Relaxed structures: Ia-3 Dy2O3(110) on Fm-3m Cs2TeCl6(110)

2 cells of Dy2O3(110) on 2 of Cs2TeCl6(110), with [001] along [001]; the film is strained by −1.8% and −1.8% in the plane and +1.7% along its normal. The learned potential PET-MAD placed the film on the substrate, for up to three pairs of terminations. DFT then relaxed up to 6 Å on each side of the interface, with the rest of the substrate held and the rest of the film rigid, and the same atoms of each slab alone.

The strained slab of Ia-3 Dy2O3(110) alone (80 Dy and 120 O atoms), relaxed in r2SCAN+rVV10:
200
Lattice="0 10.3828 0 -14.6835 0 0 0 0 30.72" pbc="T T F"
O -11.009 1.697 6.619
O -3.667 6.888 6.619
O -7.54 1.904 6.689
O -0.199 7.095 6.689
Dy -5.903 0.46 6.79
O -14.626 1.176 6.829
Dy -13.245 5.652 6.79
O -7.285 6.367 6.829
O -11.258 4.745 6.879
O -3.916 9.936 6.879
Dy -9.291 0.441 6.992
Dy -1.93 0.463 7.039
Dy -1.949 5.633 6.992
Dy -9.271 5.654 7.039
Dy -12.642 0.412 7.194
O -3.561 4.12 7.195
Dy -5.301 5.603 7.194
O -10.903 9.311 7.195
O -0.08 4.317 7.272
O -7.421 9.509 7.272
Dy -10.921 3.053 8.353
Dy -3.579 8.245 8.353
O -2.143 1.842 8.621
O -8.99 4.283 8.638
O -9.484 7.034 8.621
O -1.648 9.475 8.638
O -5.52 1.39 8.66
Dy -0.066 2.667 8.699
O -12.862 6.582 8.66
Dy -7.407 7.858 8.699
Dy -7.439 2.68 8.761
Dy -0.097 7.872 8.761
O -9.373 1.429 8.925
O -12.698 1.838 8.9
O -5.9 4.251 8.918
O -2.032 6.62 8.925
O -5.357 7.029 8.9
O -13.242 9.443 8.918
Dy -3.989 3.035 9.032
Dy -11.331 8.226 9.032
O -0.033 4.236 10.343
O -7.375 9.428 10.343
Dy -2.159 0.374 10.449
O -11.267 4.076 10.421
Dy -9.501 5.566 10.449
O -3.925 9.267 10.421
O -3.601 4.563 10.607
O -10.943 9.754 10.607
Dy -12.932 0.416 10.685
Dy -5.601 0.39 10.691
O -0.239 1.436 10.739
Dy -12.943 5.581 10.691
Dy -5.59 5.607 10.685
O -7.581 6.627 10.739
Dy -9.039 0.427 10.925
O -7.276 1.915 10.903
Dy -1.697 5.619 10.925
O -14.618 7.106 10.903
O -3.809 1.732 11.004
O -11.15 6.924 11.004
Dy -14.551 2.997 12.315
Dy -7.209 8.188 12.315
O -5.82 4.144 12.411
O -9.174 4.605 12.423
O -13.162 9.336 12.411
O -1.832 9.797 12.423
O -12.625 1.745 12.479
O -5.283 6.936 12.479
Dy -11.102 3.35 12.573
Dy -3.759 3.313 12.571
Dy -11.101 8.505 12.571
Dy -3.76 8.541 12.573
O -9.579 1.742 12.668
O -1.702 4.141 12.733
O -13.032 4.605 12.72
O -2.237 6.934 12.668
O -9.044 9.332 12.733
O -5.69 9.797 12.72
Dy -7.652 2.993 12.829
Dy -0.311 8.185 12.829
O -3.701 1.741 14.149
O -11.043 6.932 14.149
Dy -13.156 0.424 14.217
O -0.247 1.91 14.239
Dy -5.814 5.615 14.217
O -7.589 7.101 14.239
O -7.281 1.435 14.395
O -14.623 6.626 14.395
Dy -9.266 0.399 14.472
Dy -1.925 0.402 14.472
Dy -9.267 5.593 14.472
Dy -1.924 5.591 14.472
O -3.913 4.559 14.552
O -11.254 9.75 14.552
Dy -5.377 0.379 14.727
O -10.945 4.084 14.704
Dy -12.719 5.57 14.727
O -3.603 9.275 14.704
O -7.494 4.253 14.794
O -0.152 9.444 14.794
Dy -3.541 2.999 16.115
Dy -10.882 8.19 16.115
O -12.843 1.389 16.224
O -9.489 1.852 16.211
O -5.501 6.581 16.224
O -2.147 7.043 16.211
O -1.612 4.248 16.277
O -8.953 9.44 16.277
Dy -0.09 2.643 16.371
Dy -7.433 2.682 16.372
Dy -7.432 7.835 16.371
Dy -0.091 7.873 16.372
O -2.018 1.386 16.521
O -5.373 1.852 16.533
O -13.251 4.249 16.467
O -9.36 6.577 16.521
O -12.715 7.043 16.533
O -5.909 9.441 16.467
Dy -11.323 3 16.629
Dy -3.982 8.191 16.629
Dy -9.483 0.375 18.016
O -3.918 4.083 18.04
O -7.37 4.252 17.95
Dy -2.142 5.567 18.016
O -11.26 9.275 18.04
O -0.028 9.443 17.95
O -10.953 4.562 18.194
O -3.611 9.753 18.194
Dy -12.936 0.401 18.272
Dy -5.596 0.404 18.273
Dy -12.938 5.596 18.273
Dy -5.594 5.592 18.272
O -7.583 1.434 18.352
O -0.241 6.626 18.352
Dy -1.705 0.426 18.527
O -14.613 1.909 18.505
Dy -9.047 5.617 18.527
O -7.272 7.101 18.505
O -11.162 1.742 18.593
O -3.821 6.934 18.593
Dy -7.207 3.017 19.921
Dy -14.548 8.208 19.921
O -13.158 4.127 19.998
O -1.816 4.59 20.015
O -5.816 9.319 19.998
O -9.158 9.782 20.015
O -5.275 1.75 20.066
O -12.617 6.941 20.066
Dy -11.085 3.307 20.175
Dy -3.762 3.352 20.16
Dy -11.104 8.544 20.16
Dy -3.743 8.498 20.175
O -2.235 1.748 20.275
O -9.043 4.159 20.337
O -9.576 6.939 20.275
O -1.701 9.351 20.337
Dy -0.317 2.978 20.402
O -5.688 4.64 20.355
Dy -7.659 8.17 20.402
O -13.03 9.832 20.355
Dy -5.788 0.405 21.804
O -11.016 1.722 21.782
O -7.577 1.878 21.803
Dy -13.13 5.596 21.804
O -3.674 6.914 21.782
O -0.236 7.07 21.803
O -14.633 1.444 22.041
O -7.292 6.635 22.041
Dy -9.258 0.374 22.102
O -11.256 4.525 22.138
Dy -1.916 5.566 22.102
O -3.914 9.716 22.138
Dy -1.956 0.388 22.176
Dy -9.298 5.579 22.176
O -3.606 4.035 22.308
O -10.947 9.226 22.308
O -0.128 4.238 22.407
O -7.47 9.429 22.407
Dy -12.731 0.368 22.452
Dy -5.389 5.559 22.452
Dy -10.795 2.9 23.66
O -8.939 4.114 23.701
Dy -3.453 8.092 23.66
O -1.597 9.305 23.701
O -5.479 1.375 23.765
Dy -0.07 2.67 23.832
O -12.821 6.567 23.765
Dy -7.411 7.862 23.832
O -2.097 1.951 23.908
Dy -7.439 2.606 23.869
O -9.439 7.142 23.908
Dy -0.097 7.797 23.869
O -9.275 1.329 24.083
O -12.747 2.061 24.109
Dy -4.061 2.882 24.079
O -5.825 4.148 24.051
O -1.933 6.52 24.083
O -5.406 7.253 24.109
Dy -11.403 8.074 24.079
O -13.167 9.339 24.051
